Relaxed point defects in Ba15Sc16Ir4O45 (P1)

Each is one defect in a periodic cell, named by the atoms that it adds and removes. Nearby atoms may have rearranged, and its site needn't be the most stable one. Unless it was free, the lattice is the bulk crystal's, which may come from another functional.

One interstitial Ir atom (Ba15Ir5O45Sc16, charge +1), loosely relaxed in r2SCAN:
81
Lattice="-9.9558 0.0025 -0.0055 3.316 -5.7478 -7.9193 1.6648 -8.6122 7.9175" pbc="T T T"
Sc 0.003 -5.719 -6.689
Ir 2.552 -7.029 -6.553
Ba -3.355 -5.653 -5.882
O -3.411 -8.594 -5.281
O -0.734 -7.206 -5.287
O -5.717 -7.122 -5.294
O 1.63 -5.606 -5.291
O -5.725 -4.203 -5.256
O -0.85 -4.402 -5.245
Sc -1.718 -8.612 -4.141
Sc -6.615 -5.682 -4.105
Sc -4.999 -8.625 -3.756
Sc -0.019 -5.755 -3.72
Sc -4.962 -2.862 -3.747
O 1.737 -11.473 -2.651
O -5.845 -10.12 -2.65
O -0.809 -9.985 -2.648
O -3.28 -8.654 -2.618
O -0.924 -7.207 -2.608
O -5.827 -7.124 -2.634
O 1.716 -5.771 -2.619
O -5.852 -4.326 -2.597
O -0.819 -4.245 -2.557
O -3.254 -2.846 -2.584
Ba -3.257 -11.398 -2.139
Ba 1.691 -8.628 -2.092
Ba -3.33 -5.739 -2.108
Ba -8.279 -2.82 -2.107
Ir 3.308 -11.472 -1.304
Sc -1.659 -8.605 -1.193
Sc -6.643 -5.735 -1.189
Sc -1.674 -2.888 -1.173
O -2.299 -12.771 -0.082
O -4.914 -11.291 -0.086
O 2.486 -12.877 -0.008
Ba 0.025 -11.495 -0.031
O -2.48 -10.06 -0.006
O 2.517 -10.077 -0.038
Ba -4.951 -8.627 0.008
O 0.008 -8.606 -0.015
O -2.512 -7.164 -0.021
O 2.496 -7.194 -0.004
Ba -0.034 -5.765 0.041
O -4.975 -5.721 -0.017
O -2.53 -4.361 0.016
O -7.515 -4.289 -0.002
Ba -5.008 -2.865 0.012
O -7.428 -1.402 -0.019
O -4.971 -0.039 -0.008
O -0.033 -2.787 0.064
O -2.433 -1.415 0.064
Sc 1.677 -8.664 1.167
Sc -8.299 -2.814 1.212
Ir -3.275 -11.47 1.272
Ir -3.385 -5.828 1.255
Ba 3.433 -11.499 2.029
Ba -1.674 -8.671 2.09
Ba -6.67 -5.762 2.089
Ba -2.001 -3.427 2.424
O -1.725 -11.482 2.634
O -4.089 -10.13 2.61
O 0.855 -10.027 2.612
O -6.688 -8.687 2.595
O 0.885 -7.255 2.587
O -4.179 -7.189 2.573
O -1.775 -6.006 2.633
O -4.334 -4.533 2.644
O 0.781 -4.242 2.608
Sc -4.975 -8.646 3.74
Sc 0.02 -11.487 3.787
Sc 0.021 -5.792 3.755
Sc 1.669 -8.648 4.063
Sc -3.358 -5.82 4.151
O -6.514 -8.598 5.231
O 0.8 -7.106 5.23
O 0.831 -10.087 5.294
O -4.178 -9.992 5.302
O -4.135 -7.265 5.282
Ba -1.635 -8.567 5.838
Ir -4.927 -8.613 6.627
Ba -8.024 -8.181 7.396

O in place of one Ba atom (Ba14Ir4O46Sc16, charge -2), loosely relaxed in r2SCAN:
80
Lattice="-9.9558 0.0025 -0.0055 3.316 -5.7478 -7.9193 1.6648 -8.6122 7.9175" pbc="T T T"
Sc 0.012 -5.751 -6.711
Ba -3.35 -5.701 -5.835
O -0.832 -7.111 -5.354
O -0.808 -4.294 -5.356
O -5.711 -7.159 -5.299
O 1.615 -5.746 -5.335
O -5.774 -4.199 -5.291
Sc -1.667 -8.603 -4.171
Sc -6.633 -5.73 -4.16
Sc -4.983 -8.581 -3.762
Sc -4.973 -2.853 -3.762
Sc 0.003 -5.73 -3.75
O -0.871 -7.262 -2.723
O 1.752 -5.683 -2.678
O -0.916 -4.232 -2.712
O 1.7 -11.405 -2.572
O -5.817 -10.108 -2.59
O -0.936 -10.007 -2.639
O -3.272 -8.564 -2.619
O -5.887 -7.137 -2.631
O -5.789 -4.354 -2.632
O -3.268 -2.791 -2.633
Ba 1.666 -8.555 -2.057
Ba -3.298 -5.725 -2.072
Ba -8.33 -2.883 -2.069
Ba -3.344 -11.498 -2.04
Ir 3.282 -11.454 -1.245
Sc -1.692 -8.512 -1.209
Sc -6.657 -5.724 -1.176
Sc -1.631 -2.926 -1.181
Ba -4.953 -14.315 -0.016
O -2.4 -12.866 0.034
O 2.466 -12.886 -0.003
O -4.98 -11.623 0.007
Ba -0.019 -11.627 -0.024
O -2.55 -10.031 -0.027
O 0.001 -9.11 -0.02
Ba -4.983 -8.673 -0.011
O -7.248 -7.244 0.033
O -2.722 -7.216 -0.027
O -4.947 -5.675 -0.016
O -2.584 -4.291 -0.009
O -7.366 -4.216 -0.009
Ba -4.979 -2.844 0.012
O -0.001 -2.748 0.008
O -7.477 -1.372 0.018
O -2.481 -1.416 -0.028
O -5.004 -0.027 -0.007
O 2.528 -10.041 0.063
O -0.01 -7.625 0.053
Sc 1.666 -8.519 1.231
Sc -8.323 -2.881 1.19
Ir -3.319 -11.42 1.291
Ir -3.344 -5.733 1.261
Ba -1.694 -8.485 2.045
Ba 3.349 -11.477 2.075
Ba -6.625 -5.703 2.072
Ba -1.646 -2.992 2.055
O -1.74 -11.444 2.609
O -4.095 -10.057 2.624
O -4.173 -7.082 2.637
O -4.079 -4.333 2.616
O -6.694 -2.892 2.62
O 0.798 -9.889 2.671
O -6.692 -8.672 2.652
O -1.779 -5.774 2.704
O 0.816 -4.167 2.7
O 1.023 -7.156 2.755
Sc 0.002 -11.432 3.754
Sc -4.994 -8.591 3.783
Sc 0.011 -5.717 3.777
Sc 1.656 -8.594 4.186
Sc -3.343 -5.713 4.162
O 0.853 -10.107 5.329
O -4.243 -9.995 5.299
O -6.57 -8.546 5.318
O -4.146 -7.248 5.308
O 0.715 -7.136 5.359
Ba -1.644 -8.603 5.822
Ir -4.976 -8.615 6.646

O in place of one Ba atom (Ba14Ir4O46Sc16, charge -4), loosely relaxed in r2SCAN:
80
Lattice="-9.9558 0.0025 -0.0055 3.316 -5.7478 -7.9193 1.6648 -8.6122 7.9175" pbc="T T T"
O -1.669 -5.712 -7.858
Sc 0.022 -5.753 -6.694
Ba -3.332 -5.676 -5.795
O -5.725 -7.185 -5.296
O 1.629 -5.753 -5.293
O -0.829 -4.371 -5.344
O -5.735 -4.243 -5.288
O -0.773 -7.122 -5.238
Sc -1.657 -8.608 -4.158
Sc -6.623 -5.755 -4.146
Sc -4.965 -8.617 -3.819
Sc 0.026 -5.708 -3.709
Sc -4.963 -2.878 -3.728
O -5.838 -10.117 -2.638
O -0.804 -9.993 -2.62
O -3.252 -8.669 -2.632
O -5.806 -7.177 -2.628
O -0.877 -7.236 -2.603
O 1.73 -5.951 -2.611
O -5.758 -4.438 -2.637
O -1.033 -4.389 -2.571
O -3.35 -2.93 -2.517
Ba -3.333 -11.532 -2.118
Ba 1.719 -8.681 -2.077
Ba -3.329 -5.743 -2.094
Ir 3.342 -11.517 -1.298
Sc -1.651 -8.621 -1.204
Sc -6.664 -5.706 -1.226
Sc -1.668 -2.879 -1.183
Ba -5.059 -2.83 -0.18
O -4.865 -11.353 -0.123
O 0.024 -8.592 -0.054
O -2.59 -12.969 0.009
O 2.56 -12.952 -0.013
O -2.423 -10.095 0.008
O 2.477 -10.128 0.021
Ba -4.976 -8.661 0
O -7.372 -7.238 -0.032
O -2.53 -7.186 -0.001
O -4.954 -5.738 -0.005
Ba 0.014 -5.697 -0.039
O -2.5 -4.374 0.031
O -7.384 -1.347 0.047
Ba 0.01 -11.506 0.086
O -7.463 -4.371 0.073
O -0.076 -2.829 0.105
O -2.595 -1.518 0.079
Sc -8.281 -2.819 1.071
Sc 1.652 -8.599 1.243
Ir -3.266 -11.471 1.299
Ir -3.334 -5.763 1.279
Ba 3.489 -11.56 2.109
Ba -1.672 -8.606 2.102
Ba -6.605 -5.758 2.099
Ba -1.685 -2.902 2.114
O 0.848 -7.034 2.356
O -4.049 -10.075 2.623
O 0.611 -9.83 2.558
O -6.667 -8.621 2.617
O -1.75 -5.741 2.644
O -4.116 -4.383 2.636
O 0.838 -4.191 2.626
O -6.67 -2.862 2.615
O -1.728 -11.502 2.683
O -4.133 -7.126 2.662
Sc 0.059 -5.768 3.721
Sc 0.3 -11.475 3.833
Sc -4.973 -8.634 3.823
O 2.308 -11.014 4.181
Sc -3.307 -5.74 4.156
Sc 1.872 -9.092 4.256
O 0.86 -7.091 5.192
O -4.061 -9.901 5.318
O -4.148 -7.2 5.314
O -1.566 -5.771 5.296
O -6.491 -8.474 5.359
O 0.462 -9.909 5.509
Ba -1.659 -8.555 5.843
Ir -4.913 -8.584 6.67
Ba -8.218 -8.621 7.753

O in place of one Sc atom (Ba15Ir4O46Sc15, charge -1, atomic moments summing to 1.9 μB), loosely relaxed in r2SCAN:
80
Lattice="-9.9558 0.0025 -0.0055 3.316 -5.7478 -7.9193 1.6648 -8.6122 7.9175" pbc="T T T"
Sc -0.052 -5.73 -6.698
Ba -3.372 -5.65 -5.777
O -5.846 -4.385 -5.652
O -3.361 -8.626 -5.27
O -5.728 -7.229 -5.319
O -0.782 -7.131 -5.276
O 1.583 -5.731 -5.302
O -0.847 -4.354 -5.281
Sc -6.611 -5.734 -4.269
Sc -1.65 -8.606 -4.171
Sc -4.979 -8.623 -3.78
Sc 0.024 -5.753 -3.734
O -6.548 -4.09 -2.87
O -5.215 -4.655 -2.825
O 1.74 -11.49 -2.606
O -5.831 -10.145 -2.637
O -0.842 -10 -2.604
O -3.281 -8.642 -2.591
O -5.919 -7.236 -2.644
O -0.906 -7.238 -2.612
O 1.645 -5.974 -2.558
O -0.784 -4.236 -2.597
O -3.085 -2.711 -2.607
Ba -3.366 -11.444 -2.108
Ba 1.696 -8.641 -2.108
Ba -3.171 -5.769 -2.103
Ba -8.386 -2.648 -2.105
Ir 3.299 -11.486 -1.262
Sc -6.618 -5.739 -1.31
Sc -1.643 -8.617 -1.199
Sc -1.642 -2.846 -1.213
Ba -4.966 -2.825 -0.505
O -4.906 -5.741 -0.058
O -7.406 -4.258 -0.054
O -0.059 -14.304 -0.002
Ba 4.95 -14.28 -0.017
O 2.494 -12.883 0.029
O -2.51 -12.816 0.03
O -4.973 -11.463 -0.007
Ba 0.042 -11.478 0.035
O -2.495 -10.055 0.016
O 2.525 -10.08 0.03
Ba -4.951 -8.611 -0.026
O 0.031 -8.612 0.009
O -7.401 -7.164 0.006
O -2.462 -7.16 0.013
Ba 0.052 -5.721 -0.001
O -2.48 -4.324 -0.009
O 0.027 -2.831 0.049
O -2.502 -1.407 0.017
O -7.449 -1.306 0.003
Sc 1.706 -8.613 1.21
Sc -8.234 -2.828 1.182
Ir -3.311 -11.471 1.253
Ir -3.292 -5.739 1.26
Ba -6.516 -5.689 2.033
Ba 3.433 -11.514 2.148
Ba -1.668 -8.638 2.094
Ba -1.692 -2.889 2.087
O -1.606 -11.451 2.309
O -4.113 -10.044 2.365
O 0.923 -7.181 2.609
O -4.069 -7.119 2.636
O -1.716 -5.738 2.631
O -4.079 -4.379 2.644
O 0.876 -4.248 2.596
O 0.837 -9.932 2.666
O -6.66 -8.651 2.655
Sc -4.934 -8.637 3.747
Sc 0.027 -5.727 3.743
Sc -0.065 -11.448 3.765
Sc 1.666 -8.569 4.144
Sc -3.308 -5.717 4.155
O 0.904 -10.018 5.348
O -6.558 -8.449 5.302
O -4.204 -7.165 5.314
O 0.759 -7.103 5.294
O -4.265 -9.79 5.412
Ba -1.687 -8.623 5.812
Ir -5.014 -8.475 6.68

O in place of one Sc atom (Ba15Ir4O46Sc15, charge -3), loosely relaxed in r2SCAN:
80
Lattice="-9.9558 0.0025 -0.0055 3.316 -5.7478 -7.9193 1.6648 -8.6122 7.9175" pbc="T T T"
Sc -0.023 -5.702 -6.704
Ba -3.31 -5.771 -5.773
O -0.816 -7.118 -5.356
O -5.786 -7.211 -5.321
O 1.629 -5.769 -5.311
O -0.77 -4.311 -5.274
O -5.799 -4.259 -5.199
Sc -6.643 -5.752 -4.117
Sc -1.557 -8.607 -3.95
Sc -5.092 -8.629 -3.846
Sc 0.051 -5.699 -3.787
Sc -4.947 -2.881 -3.723
O -3.333 -9.385 -2.917
O -3.348 -7.914 -2.875
O -0.66 -10.057 -2.673
O -0.635 -7.194 -2.717
O -5.956 -10.101 -2.645
O -6.01 -7.202 -2.646
O 1.753 -5.571 -2.614
O -5.717 -4.382 -2.564
O -0.859 -4.234 -2.597
O -3.233 -2.786 -2.611
Ba -8.264 -2.839 -2.084
Ba -3.275 -11.663 -1.963
Ba 1.543 -8.674 -2.033
Ba -3.233 -5.625 -2.018
Ir 3.316 -11.504 -1.261
Sc -6.597 -5.753 -1.18
Sc -1.64 -2.826 -1.172
Ba -0.106 -11.34 -0.159
Ba -4.744 -8.659 -0.198
Ba -0.102 -5.935 -0.117
O -0.016 -14.315 0.021
O 2.551 -12.917 0.021
O -4.966 -11.445 0.024
O 2.522 -10.111 0.025
O -7.403 -7.166 0.037
O -2.546 -7.076 0.019
O -4.937 -5.706 0.016
O -7.458 -4.31 -0.015
O -2.475 -4.277 0.045
O 0.008 -2.812 0.005
O -7.415 -1.421 0.002
O -2.501 -1.416 0.025
Ba -4.957 -14.308 0.052
O -2.573 -13.061 0.102
O -2.511 -10.197 0.052
O 0.121 -8.612 0.147
Ba -4.963 -2.856 0.194
Sc 1.75 -8.63 1.224
Sc -8.26 -2.879 1.187
Ir -3.302 -11.517 1.339
Ir -3.317 -5.706 1.283
Ba -1.694 -8.615 1.883
Ba 3.389 -11.474 2.073
Ba -1.668 -2.894 2.139
Ba -6.572 -5.701 2.153
O -6.657 -2.87 2.484
O -4.075 -10.119 2.649
O -4.136 -7.108 2.6
O -1.697 -5.722 2.615
O -4.103 -4.303 2.643
O 0.832 -4.247 2.606
O -1.723 -11.547 2.657
O 0.908 -9.99 2.706
O -6.638 -8.662 2.694
O 0.963 -7.208 2.681
Sc 0.025 -11.46 3.782
Sc -4.936 -8.613 3.773
Sc 0.022 -5.76 3.774
Sc -3.285 -5.741 4.103
Sc 1.69 -8.614 4.174
O -4.162 -9.979 5.319
O -6.528 -8.657 5.323
O -4.149 -7.257 5.294
O 0.835 -7.131 5.338
O -1.557 -5.851 5.306
O 0.845 -10.071 5.361
Ba -1.664 -8.583 5.837
Ir -4.942 -8.628 6.667

O in place of one Sc atom (Ba15Ir4O46Sc15, charge -5), loosely relaxed in r2SCAN:
80
Lattice="-9.9558 0.0025 -0.0055 3.316 -5.7478 -7.9193 1.6648 -8.6122 7.9175" pbc="T T T"
Sc 0.02 -5.815 -6.518
Ba -3.266 -5.695 -5.807
O -0.932 -4.229 -5.653
O -0.852 -7.363 -5.505
O 1.808 -5.773 -5.537
O -3.388 -8.602 -5.255
O -5.83 -7.336 -5.22
O -5.697 -4.316 -5.234
Sc -1.641 -8.622 -4.139
Sc -6.693 -5.808 -4.136
Sc -4.967 -8.683 -3.75
Sc -4.981 -2.906 -3.692
O -5.931 -10.113 -2.628
O -0.809 -10.097 -2.586
O -3.301 -8.887 -2.598
O -1.046 -7.375 -2.594
O -5.656 -7.184 -2.554
O -5.852 -4.391 -2.599
O -1.02 -4.17 -2.553
O 1.878 -5.923 -2.545
O -3.5 -2.852 -2.348
Ba -3.302 -11.601 -2.108
Ba 1.623 -8.624 -2.145
Ba -3.243 -5.726 -2.135
Ba -8.248 -2.985 -2.068
Ir 3.302 -11.534 -1.294
Sc -1.703 -8.694 -1.216
Sc -6.556 -5.806 -1.201
Sc -1.742 -2.841 -1.215
Ba -0.024 -5.777 -0.463
O -4.842 -11.574 -0.154
O 2.502 -12.996 -0.072
O 0.002 -8.579 -0.081
O -2.303 -12.861 0.042
Ba 0.038 -11.564 0.016
O 2.477 -10.121 -0.003
Ba -4.988 -8.726 -0.044
O -7.415 -7.255 -0.029
O -2.544 -7.204 -0.036
O -4.907 -5.801 0.024
O -2.498 -4.397 0.035
O -0.014 -2.913 0.036
O -5.028 -0.106 -0.006
O -2.501 -10.122 0.056
O -7.425 -4.383 0.09
Ba -4.961 -2.872 0.068
O -2.522 -1.473 0.091
O -7.496 -1.409 0.067
Sc 1.624 -8.649 1.19
Sc -8.309 -2.899 1.227
Ir -3.282 -11.529 1.331
Ir -3.313 -5.812 1.29
Ba 3.491 -11.674 1.971
Ba -1.723 -8.634 2.085
Ba -6.629 -5.812 2.107
Ba -1.679 -2.934 2.098
O 0.494 -9.801 2.49
O -6.67 -8.579 2.538
O -4.11 -10.142 2.628
O -4.127 -7.187 2.649
O 0.937 -7.194 2.583
O 0.901 -4.31 2.644
O -1.741 -5.802 2.678
O -4.129 -4.475 2.672
O -1.777 -11.519 2.772
Sc 0.372 -11.53 3.716
Sc 0.036 -5.807 3.74
Sc -5.053 -8.681 3.765
O 2.281 -10.846 3.876
Sc 1.669 -8.847 4.116
Sc -3.322 -5.808 4.164
O 0.82 -7.104 5.242
O -4.314 -10.024 5.29
O -6.602 -8.558 5.311
O -4.202 -7.309 5.291
O -1.606 -5.806 5.331
O 0.519 -9.895 5.479
Ba -1.722 -8.628 5.877
Ir -5.006 -8.657 6.667
Ba 1.634 -8.617 7.834

O in place of one Sc atom (Ba15Ir4O46Sc15, charge -2, atomic moments summing to 0.9 μB), loosely relaxed in r2SCAN:
80
Lattice="-9.9558 0.0025 -0.0055 3.316 -5.7478 -7.9193 1.6648 -8.6122 7.9175" pbc="T T T"
Sc -0.045 -5.73 -6.701
Ba -3.393 -5.627 -5.788
O -5.858 -4.411 -5.642
O -5.737 -7.255 -5.303
O -0.775 -7.135 -5.275
O 1.58 -5.737 -5.295
O -0.849 -4.361 -5.279
Sc -6.607 -5.734 -4.279
Sc -1.653 -8.604 -4.172
Sc -4.978 -8.633 -3.774
Sc 0.025 -5.753 -3.736
O -6.561 -4.112 -2.855
O -5.218 -4.654 -2.823
O 1.737 -11.491 -2.614
O -5.837 -10.148 -2.637
O -0.838 -9.99 -2.609
O -3.281 -8.638 -2.59
O -5.913 -7.244 -2.633
O -0.913 -7.232 -2.617
O 1.64 -5.995 -2.555
O -0.773 -4.237 -2.594
O -3.079 -2.72 -2.6
Ba -3.339 -11.468 -2.087
Ba 1.698 -8.649 -2.091
Ba -3.17 -5.763 -2.107
Ba -8.368 -2.626 -2.101
Ir 3.297 -11.489 -1.262
Sc -6.621 -5.748 -1.309
Sc -1.648 -8.612 -1.197
Sc -1.629 -2.84 -1.216
Ba -4.969 -2.818 -0.528
O -4.909 -5.731 -0.062
O -7.409 -4.268 -0.053
Ba -4.975 -14.256 -0.028
O -0.044 -14.329 0
O 2.494 -12.882 0.035
O -2.478 -12.806 0.036
Ba 0.006 -11.498 0.033
O -4.965 -11.434 -0.02
O 2.525 -10.081 0.036
O -2.489 -10.031 0.008
Ba -4.949 -8.615 -0.013
O 0.027 -8.609 0.004
O -7.406 -7.165 0.011
O -2.463 -7.146 0.007
Ba 0.049 -5.721 0
O -2.472 -4.319 -0.022
O 0.033 -2.832 0.05
O -2.492 -1.405 0.015
O -7.451 -1.32 0.019
Sc 1.697 -8.62 1.211
Sc -8.229 -2.829 1.182
Ir -3.315 -11.442 1.274
Ir -3.293 -5.724 1.256
Ba -6.515 -5.693 2.039
Ba 3.464 -11.509 2.148
Ba -1.704 -8.655 2.096
Ba -1.692 -2.882 2.071
O -1.612 -11.447 2.344
O -4.164 -9.985 2.382
O 0.905 -7.183 2.603
O -4.09 -7.086 2.632
O -1.716 -5.728 2.624
O -4.077 -4.366 2.642
O 0.873 -4.259 2.595
O 0.834 -9.932 2.666
O -6.682 -8.623 2.651
O -6.679 -2.892 2.654
Sc 0.023 -5.734 3.746
Sc -0.068 -11.448 3.758
Sc -4.931 -8.637 3.751
Sc 1.667 -8.565 4.141
Sc -3.312 -5.721 4.15
O 0.911 -10.022 5.344
O -6.56 -8.471 5.303
O -4.181 -7.169 5.304
O 0.763 -7.105 5.295
O -4.235 -9.822 5.355
Ba -1.698 -8.621 5.808
Ir -4.989 -8.504 6.662

O in place of one Ir atom (Ba15Ir3O46Sc16, charge -3), loosely relaxed in r2SCAN:
80
Lattice="-9.9558 0.0025 -0.0055 3.316 -5.7478 -7.9193 1.6648 -8.6122 7.9175" pbc="T T T"
Sc -0.09 -5.717 -6.716
Ba -3.44 -5.561 -5.86
O -3.387 -8.559 -5.319
O -5.887 -7.311 -5.282
O -0.71 -7.194 -5.34
O 1.586 -5.651 -5.318
O -0.969 -4.439 -5.268
O -5.684 -4.386 -5.111
Sc -1.679 -8.577 -4.183
Sc -6.656 -5.779 -4.115
Sc -4.973 -8.636 -3.771
Sc 0.003 -5.72 -3.77
O -3.257 -8.633 -2.688
O -0.968 -7.119 -2.704
O -5.899 -10.095 -2.632
O -0.753 -9.905 -2.642
O -5.771 -7.126 -2.61
O 1.707 -5.884 -2.607
O -0.688 -4.183 -2.587
O -5.956 -4.286 -2.513
O -3.265 -3.085 -2.529
Ba 1.714 -8.64 -2.074
Ba -3.364 -5.726 -2.132
Ba -8.275 -2.899 -2.117
Ba -3.329 -11.447 -1.831
Ir 3.265 -11.483 -1.289
Sc -1.646 -8.512 -1.231
Sc -6.62 -5.753 -1.183
Sc -1.695 -2.888 -1.201
O -2.827 -13.401 -0.148
O -5.116 -11.504 -0.067
Ba 0.083 -11.417 -0.091
O -2.564 -9.759 -0.113
O -2.444 -7.015 -0.052
Ba -4.981 -2.864 -0.141
O -0.058 -14.334 -0.015
Ba 4.793 -14.323 -0.008
O 2.444 -12.888 0.002
O 2.536 -10.05 0.016
O 0.038 -8.595 -0.004
O -7.469 -7.181 0.036
O -4.947 -5.745 -0.004
O -7.512 -4.353 0.028
O -2.504 -4.312 0.014
O -0.017 -2.847 0.024
O -7.381 -1.537 -0.05
O -2.549 -1.429 0
Ba -4.918 -8.727 0.136
Ba -0.018 -5.738 0.105
O -2.223 -12.233 0.421
Sc 1.684 -8.635 1.237
Sc -8.288 -2.851 1.195
Ir -3.319 -5.709 1.261
Ba -1.812 -8.703 2.036
Ba 3.571 -11.524 2.076
Ba -6.576 -5.713 2.124
Ba -1.708 -2.878 2.095
O 0.702 -7.329 2.639
O -4.067 -7.113 2.627
O -1.737 -5.633 2.607
O -4.184 -4.386 2.625
O 0.913 -4.336 2.613
O -4.308 -10.053 2.716
O 1.158 -10.093 2.7
O -6.698 -8.351 2.659
O -1.601 -11.096 2.882
Sc 0.075 -11.45 3.81
Sc -4.99 -8.574 3.815
Sc -0.018 -5.769 3.775
Sc -3.291 -11.449 3.973
Sc -3.351 -5.713 4.131
Sc 1.667 -8.612 4.163
O -1.646 -5.789 5.237
O -3.94 -9.933 5.291
O -6.566 -8.842 5.275
O -4.252 -7.179 5.339
O 0.824 -7.095 5.309
O 0.68 -9.999 5.353
Ba -1.682 -8.582 5.788
Ir -4.966 -8.724 6.605

O in place of one Ir atom (Ba15Ir3O46Sc16, charge -5), relaxed in r2SCAN:
80
Lattice="-9.9558 0.0025 -0.0055 3.316 -5.7478 -7.9193 1.6648 -8.6122 7.9175" pbc="T T T"
Sc -0.081 -5.723 -6.724
Ba -3.505 -5.573 -5.88
O -0.743 -7.223 -5.357
O -5.874 -7.307 -5.313
O 1.551 -5.716 -5.314
O -0.964 -4.466 -5.284
O -5.83 -4.373 -5.194
Sc -1.697 -8.612 -4.235
Sc -6.696 -5.8 -4.151
Sc -5.011 -8.663 -3.812
Sc -0.052 -5.724 -3.793
O -5.916 -10.138 -2.685
O -0.832 -9.957 -2.737
O -3.299 -8.622 -2.718
O -0.934 -7.202 -2.712
O -5.863 -7.203 -2.643
O 1.679 -5.803 -2.622
O -5.841 -4.396 -2.592
O -0.849 -4.278 -2.598
O -3.299 -2.925 -2.569
Ba -3.351 -5.708 -2.18
Ba -8.301 -2.87 -2.16
Ba 1.642 -8.699 -2.119
Ba -3.381 -11.579 -2.01
Ir 3.215 -11.502 -1.344
Sc -1.685 -8.609 -1.281
Sc -6.64 -5.785 -1.232
Sc -1.67 -2.877 -1.219
O -5.129 -11.518 -0.161
O -2.508 -10.024 -0.242
Ba -5.016 -2.849 -0.206
Ba -4.969 -14.237 -0.107
O -2.516 -13.034 -0.1
O 2.491 -10.064 -0.081
O -2.519 -7.106 -0.132
O -4.977 -5.8 -0.056
O -7.546 -1.443 -0.055
O 2.405 -12.875 -0.001
Ba -4.952 -8.803 0.015
O -0.017 -8.672 -0.037
O 2.451 -7.218 -0.046
O -7.469 -4.332 -0.026
O -2.579 -4.339 -0.044
O -2.515 -1.441 0.016
Ba -0.248 -11.535 0.139
Ba -0.05 -5.802 0.057
O -0.05 -3.017 0.07
O -5.112 -0.062 0.055
Sc 1.678 -8.709 1.197
Ir -3.356 -5.761 1.199
Sc -8.316 -2.883 1.163
Ba 3.545 -11.545 2.01
Ba -1.99 -8.762 1.968
Ba -6.622 -5.808 2.06
Ba -1.733 -2.902 2.074
O -6.636 -8.489 2.496
O 0.882 -7.215 2.51
O -1.745 -5.705 2.519
O -4.18 -4.408 2.548
O -1.674 -11.559 2.633
O 1.3 -10.268 2.564
O -4.128 -7.122 2.6
O 0.884 -4.332 2.59
O -6.722 -2.865 2.561
O -4.228 -10.065 2.662
Sc -0.029 -5.822 3.708
Sc -0.061 -11.318 3.773
Sc -5.053 -8.624 3.776
Sc -3.318 -11.495 3.91
O -0.583 -9.235 3.866
Sc 1.379 -8.712 4.117
Sc -3.368 -5.75 4.078
O -6.608 -8.648 5.229
O -1.669 -5.749 5.158
O -4.209 -10.079 5.263
O -4.23 -7.227 5.284
O 0.779 -7.112 5.279
O 1.06 -10.185 5.552
Ba -1.81 -8.53 5.832
Ir -5.025 -8.67 6.604

O in place of one Ir atom (Ba15Ir3O46Sc16, charge -4, atomic moments summing to 0.9 μB), loosely relaxed in r2SCAN:
80
Lattice="-9.9558 0.0025 -0.0055 3.316 -5.7478 -7.9193 1.6648 -8.6122 7.9175" pbc="T T T"
Sc -0.083 -5.724 -6.726
Ba -3.506 -5.574 -5.878
O -0.756 -7.213 -5.364
O -5.871 -7.305 -5.317
O 1.547 -5.716 -5.326
O -0.97 -4.465 -5.305
O -5.824 -4.381 -5.19
Sc -1.695 -8.609 -4.235
Sc -6.701 -5.802 -4.154
Sc -4.976 -2.901 -3.994
Sc -5.007 -8.656 -3.815
Sc -0.051 -5.719 -3.8
O -5.897 -10.147 -2.682
O -0.832 -9.957 -2.732
O -3.295 -8.617 -2.719
O -0.921 -7.202 -2.713
O -5.86 -7.201 -2.643
O 1.679 -5.795 -2.623
O -5.84 -4.39 -2.586
O -0.857 -4.269 -2.616
O -3.299 -2.914 -2.57
Ba -3.349 -5.711 -2.171
Ba -8.307 -2.884 -2.165
Ba -3.369 -11.541 -2.062
Ba 1.637 -8.675 -2.13
Ir 3.224 -11.5 -1.345
Sc -1.681 -8.604 -1.28
Sc -6.637 -5.784 -1.232
Sc -1.675 -2.88 -1.22
O -2.514 -10.03 -0.253
O -5.135 -11.531 -0.191
Ba -5.006 -2.873 -0.183
O -2.536 -13.049 -0.135
O 2.479 -10.089 -0.102
O -2.519 -7.11 -0.126
O -7.556 -1.434 -0.055
O 2.41 -12.874 -0.011
Ba -4.95 -8.769 -0.015
O -0.012 -8.686 -0.033
O 2.461 -7.232 -0.049
O -4.972 -5.809 -0.049
Ba -0.052 -5.807 0.048
O -7.471 -4.336 -0.024
O -2.575 -4.348 -0.041
O -2.522 -1.44 0.013
O -5.134 -0.074 0.026
Ba -0.237 -11.522 0.149
O -0.049 -3.015 0.063
Sc 1.675 -8.704 1.197
Ir -3.352 -5.766 1.207
Sc -8.318 -2.887 1.163
Ba 3.551 -11.553 2.016
Ba -2.006 -8.777 1.958
Ba -6.622 -5.808 2.061
Ba -1.736 -2.901 2.063
O -6.635 -8.501 2.501
O 0.894 -7.211 2.516
O -1.751 -5.71 2.542
O -1.675 -11.567 2.638
O 1.31 -10.267 2.566
O -4.125 -7.121 2.612
O -4.173 -4.409 2.554
O 0.876 -4.327 2.592
O -6.723 -2.862 2.56
O -4.239 -10.08 2.711
Sc -0.025 -5.814 3.689
Sc -0.055 -11.324 3.77
Sc -5.055 -8.604 3.762
O -0.576 -9.229 3.856
Sc 1.371 -8.717 4.118
Sc -3.367 -5.744 4.089
O -1.658 -5.737 5.192
O -4.197 -10.047 5.316
O -6.593 -8.623 5.254
O -4.234 -7.221 5.301
O 0.768 -7.104 5.294
O 1.06 -10.176 5.559
Ba -1.798 -8.55 5.834
Ir -5.044 -8.663 6.608
Ba 1.644 -8.533 7.833
